Relaxed structures: In0.3125Al0.6875N/AlN on Al0.0625Ga0.9375N(0001)

Each layer is strained to the substrate's lattice, and an alloy is one quasirandom cell.

Bulk In0.3125Al0.6875N, strained in its (0001) plane (11 Al, 5 In and 16 N atoms), relaxed in r2SCAN+rVV10:
32
Lattice="6.354 0 0 -3.177 5.5027 0 0 0 10.5752" pbc="T T T"
N -0.025 3.702 0.418
N 1.717 0.964 0.508
N 4.626 0.984 0.526
N 3.189 3.526 0.45
Al 3.156 1.85 1.225
In 0.009 1.847 1.304
In 1.602 4.564 1.314
In -1.611 4.579 1.375
N 3.043 1.928 3.18
N 1.593 4.439 3.442
N 0.124 1.918 3.471
N -1.596 4.579 3.529
Al 1.627 0.937 4.007
In 4.711 0.938 4.036
Al 3.163 3.64 4.049
Al 0.012 3.687 4.083
N 1.751 0.855 5.895
N 3.182 3.649 5.992
N 0.016 3.809 5.959
N 4.649 0.845 6.141
Al -1.572 4.597 6.587
In 0.051 1.83 6.668
Al 3.172 1.829 6.661
Al 1.592 4.571 6.658
N 3.157 1.831 8.547
N -1.599 4.595 8.515
N 1.591 4.575 8.569
N -0.001 1.818 8.781
Al 3.18 3.652 9.148
Al 1.612 0.905 9.216
Al 4.726 0.912 9.206
Al -0.013 3.686 9.167

A superlattice of the two layers (39 Al, 9 In and 48 N atoms), relaxed in r2SCAN:
96
Lattice="6.354 0 0 -3.177 5.5027 0 0 0 30.5559" pbc="T T T"
N -0.017 3.669 0.498
N 1.711 0.977 0.585
N 4.639 0.994 0.625
N 3.189 3.524 0.566
Al 3.156 1.848 1.297
In 0.017 1.839 1.405
In -1.597 4.582 1.419
In 1.596 4.565 1.369
N 3.037 1.922 3.25
N 1.589 4.432 3.505
N 0.124 1.913 3.565
N -1.596 4.575 3.586
Al 1.628 0.928 4.057
In 4.704 0.93 4.073
Al 3.162 3.638 4.087
Al 0.009 3.688 4.13
N 1.755 0.851 5.942
N 3.181 3.648 6.03
N 0.015 3.813 6.007
N 4.647 0.844 6.182
Al -1.575 4.595 6.606
In 0.052 1.83 6.673
Al 3.173 1.83 6.679
Al 1.594 4.571 6.676
N -1.604 4.595 8.531
N 3.154 1.835 8.563
N 1.592 4.575 8.585
N -0.004 1.819 8.793
Al 3.179 3.654 9.144
Al 1.611 0.905 9.201
Al 4.721 0.912 9.19
Al -0.016 3.689 9.151
N 3.19 3.53 11.027
N -0.031 3.713 10.977
N 1.721 0.964 11.068
N 4.615 0.984 11.089
In 0.005 1.847 11.809
Al 3.151 1.852 11.775
In -1.611 4.587 11.926
In 1.596 4.568 11.856
N 3.033 1.929 13.731
N 0.12 1.923 13.967
N 1.58 4.447 13.995
N -1.593 4.593 14.089
Al 1.601 0.956 14.54
In 4.721 0.955 14.541
Al 3.159 3.646 14.554
Al 0.006 3.667 14.602
N 1.609 0.934 16.453
N 3.178 3.646 16.461
N 0.007 3.667 16.492
N 4.766 0.921 16.665
Al -1.587 4.589 17.025
Al 0.024 1.842 17.081
Al 3.168 1.841 17.108
Al 1.596 4.565 17.079
N -1.589 4.589 18.923
N 0.019 1.838 18.959
N 3.167 1.841 18.976
N 1.596 4.571 18.958
Al 1.59 0.913 19.522
Al 4.772 0.915 19.49
Al 0 3.67 19.507
Al 3.183 3.672 19.52
N 1.59 0.912 21.398
N 4.769 0.916 21.378
N -0.002 3.671 21.386
N 3.183 3.672 21.396
Al -0.001 1.835 21.943
Al 3.182 1.833 21.943
Al 1.589 4.587 21.943
Al -1.585 4.584 21.958
N 0 1.836 23.824
N 3.178 1.834 23.824
N -1.586 4.584 23.835
N 1.587 4.585 23.824
Al 1.588 0.918 24.381
Al 4.767 0.916 24.38
Al 0.002 3.667 24.394
Al 3.175 3.668 24.382
N 1.586 0.918 26.259
N 4.767 0.916 26.258
N 0.001 3.667 26.28
N 3.174 3.669 26.261
Al -0.002 1.825 26.829
Al 3.177 1.832 26.808
Al -1.595 4.59 26.82
Al 1.594 4.591 26.831
N -0.004 1.819 28.715
N 3.177 1.83 28.679
N -1.6 4.592 28.699
N 1.596 4.595 28.716
Al -0.007 3.669 29.223
Al 1.602 0.921 29.264
Al 4.747 0.929 29.284
Al 3.181 3.651 29.254

A superlattice of the two layers (41 Al, 7 In and 48 N atoms), relaxed in r2SCAN:
96
Lattice="6.354 0 0 -3.177 5.5027 0 0 0 30.5559" pbc="T T T"
N 0.131 1.907 0.733
N 3.055 1.918 0.691
N 1.602 4.433 0.693
N -1.592 4.577 0.762
Al 1.612 0.916 1.332
Al 0.015 3.683 1.341
In 4.754 0.906 1.362
Al 3.169 3.661 1.367
N 1.725 0.843 3.23
N 0.01 3.813 3.249
N 3.175 3.664 3.322
N 4.646 0.841 3.475
Al -1.577 4.592 3.902
In 0.04 1.843 3.98
Al 3.16 1.828 3.953
Al 1.583 4.569 3.97
N -1.6 4.588 5.844
N 3.149 1.83 5.862
N 1.582 4.569 5.895
N -0.007 1.816 6.108
Al 1.607 0.903 6.521
Al 4.718 0.91 6.505
Al 3.174 3.648 6.453
Al -0.019 3.682 6.485
N 3.185 3.525 8.347
N -0.029 3.702 8.321
N 1.715 0.965 8.404
N 4.62 0.984 8.422
Al 3.153 1.851 9.111
In 0.004 1.844 9.183
In 1.6 4.567 9.198
In -1.618 4.581 9.26
N 3.042 1.932 11.086
N 1.594 4.444 11.345
N 0.123 1.922 11.377
N -1.598 4.585 11.431
Al 1.626 0.942 11.899
In 4.71 0.943 11.927
Al 3.163 3.645 11.939
Al 0.01 3.693 11.965
N 1.755 0.861 13.804
N 3.184 3.654 13.899
N 0.017 3.821 13.851
N 4.65 0.853 14.052
In 0.053 1.846 14.541
Al -1.568 4.6 14.476
Al 1.591 4.574 14.542
Al 3.174 1.837 14.562
N -1.588 4.594 16.42
N 3.16 1.84 16.469
N 1.588 4.571 16.458
N 0.005 1.837 16.668
Al 3.18 3.673 17.042
Al 1.601 0.905 17.095
Al 4.747 0.905 17.064
Al -0.004 3.689 17.083
N 3.182 3.672 18.947
N 1.603 0.905 18.981
N 4.751 0.908 18.962
N -0.004 3.688 18.974
Al -0.003 1.834 19.504
Al 3.18 1.836 19.538
Al 1.59 4.587 19.538
Al -1.589 4.585 19.551
N 0 1.834 21.411
N 3.179 1.838 21.429
N -1.59 4.583 21.439
N 1.593 4.584 21.429
Al 1.587 0.921 21.991
Al 4.77 0.919 21.991
Al 0.003 3.664 21.993
Al 3.177 3.667 22.004
N 1.59 0.919 23.887
N 4.769 0.917 23.886
N 0.004 3.666 23.889
N 3.177 3.667 23.897
Al 0.001 1.833 24.461
Al 3.181 1.831 24.461
Al -1.585 4.586 24.451
Al 1.589 4.588 24.461
N -1.583 4.586 26.34
N 0.001 1.832 26.356
N 3.183 1.83 26.357
N 1.59 4.588 26.358
Al 1.591 0.911 26.918
Al 4.771 0.917 26.941
Al -0.001 3.669 26.917
Al 3.186 3.671 26.909
N 1.591 0.907 28.809
N -0.004 3.67 28.809
N 3.19 3.673 28.794
N 4.773 0.918 28.851
Al 0.026 1.846 29.393
Al 3.161 1.852 29.372
Al -1.589 4.581 29.399
Al 1.598 4.558 29.372
